Relaxed structures: Fm-3m TbAs(100) on Fm-3m Th(100)

4 cells of TbAs(100) on 5 of Th(100), with [01-1] along [01-3]; the film is strained by −3.6% and −3.6% in the plane and +1.0% along its normal. The learned potential PET-MAD placed the film on the substrate, for up to three pairs of terminations. DFT then relaxed up to 6 Å on each side of the interface, with the rest of the substrate held and the rest of the film rigid, and the same atoms of each slab alone.

The interface (16 As, 16 Tb and 25 Th atoms), relaxed in r2SCAN+rVV10:
57
Lattice="3.551 7.102 0 -7.102 3.551 0 0 0 34.56" pbc="T T F"
Th 0.003 0.007 6.628
Th -3.548 3.558 6.628
Th 0.003 3.558 6.628
Th -3.548 7.109 6.628
Th 0.003 7.109 6.628
Th -1.775 1.78 8.945
Th -5.326 5.331 8.945
Th -1.775 5.331 8.945
Th 1.776 5.331 8.945
Th -1.775 8.882 8.945
Th 0 0 11.296
Th -3.551 3.551 11.296
Th 0 3.551 11.296
Th -3.551 7.102 11.296
Th 0 7.102 11.296
Th 1.775 5.33 13.751
Th -1.782 1.786 13.87
Th -5.317 5.319 13.871
Th -1.783 5.32 13.871
Th -1.766 8.886 13.87
Th 0.285 3.465 16.381
Th -3.549 3.553 16.411
Th -0.087 6.821 16.382
Th 3.268 7.192 16.381
Th -3.463 7.387 16.381
As 1.778 5.329 18.797
As 0.003 1.777 19.149
As -1.773 7.104 19.149
As -3.548 3.553 19.395
Tb -0.903 4.47 19.546
Tb -4.465 6.198 19.546
Tb 0.919 8.01 19.545
Tb -2.642 9.738 19.545
Tb 0.003 1.777 22.346
As -0.877 4.445 22.335
As -4.44 6.224 22.335
Tb -1.773 7.104 22.346
As 0.895 7.983 22.335
As -2.669 9.763 22.335
Tb -3.548 3.553 22.373
Tb 1.778 5.328 22.38
As 0.002 1.778 25.244
As -3.549 3.553 25.244
As 1.777 5.329 25.244
As -1.774 7.104 25.244
Tb -0.884 4.44 25.273
Tb -4.435 6.216 25.273
Tb 0.892 7.991 25.273
Tb -2.659 9.767 25.273
Tb 0.001 1.778 28.09
Tb -3.55 3.554 28.09
Tb 1.776 5.329 28.09
Tb -1.775 7.105 28.09
As -0.886 4.442 28.258
As -4.437 6.217 28.258
As 0.89 7.993 28.258
As -2.661 9.768 28.258

The strained slab of Fm-3m TbAs(100) alone (16 As and 16 Tb atoms), relaxed in r2SCAN+rVV10:
32
Lattice="3.551 7.102 0 -7.102 3.551 0 0 0 22.4" pbc="T T F"
As 0.006 1.776 6.742
As -3.545 3.551 6.741
As 1.782 5.327 6.741
As -1.77 7.102 6.742
Tb -0.883 4.439 6.909
Tb -4.434 6.214 6.909
Tb 0.893 7.99 6.909
Tb -2.658 9.765 6.909
Tb 0.007 1.774 9.717
Tb -3.544 3.549 9.718
Tb 1.783 5.325 9.718
Tb -1.769 7.1 9.719
As -0.881 4.439 9.761
As -4.433 6.214 9.76
As 0.894 7.99 9.76
As -2.657 9.765 9.761
As 0.009 1.771 12.644
As -3.542 3.547 12.644
As 1.784 5.322 12.644
As -1.767 7.098 12.644
Tb -0.877 4.434 12.673
Tb -4.428 6.209 12.673
Tb 0.899 7.985 12.673
Tb -2.652 9.76 12.673
Tb 0.008 1.772 15.491
Tb -3.543 3.547 15.491
Tb 1.783 5.323 15.491
Tb -1.768 7.098 15.491
As -0.879 4.435 15.659
As -4.43 6.211 15.659
As 0.897 7.986 15.659
As -2.654 9.761 15.659
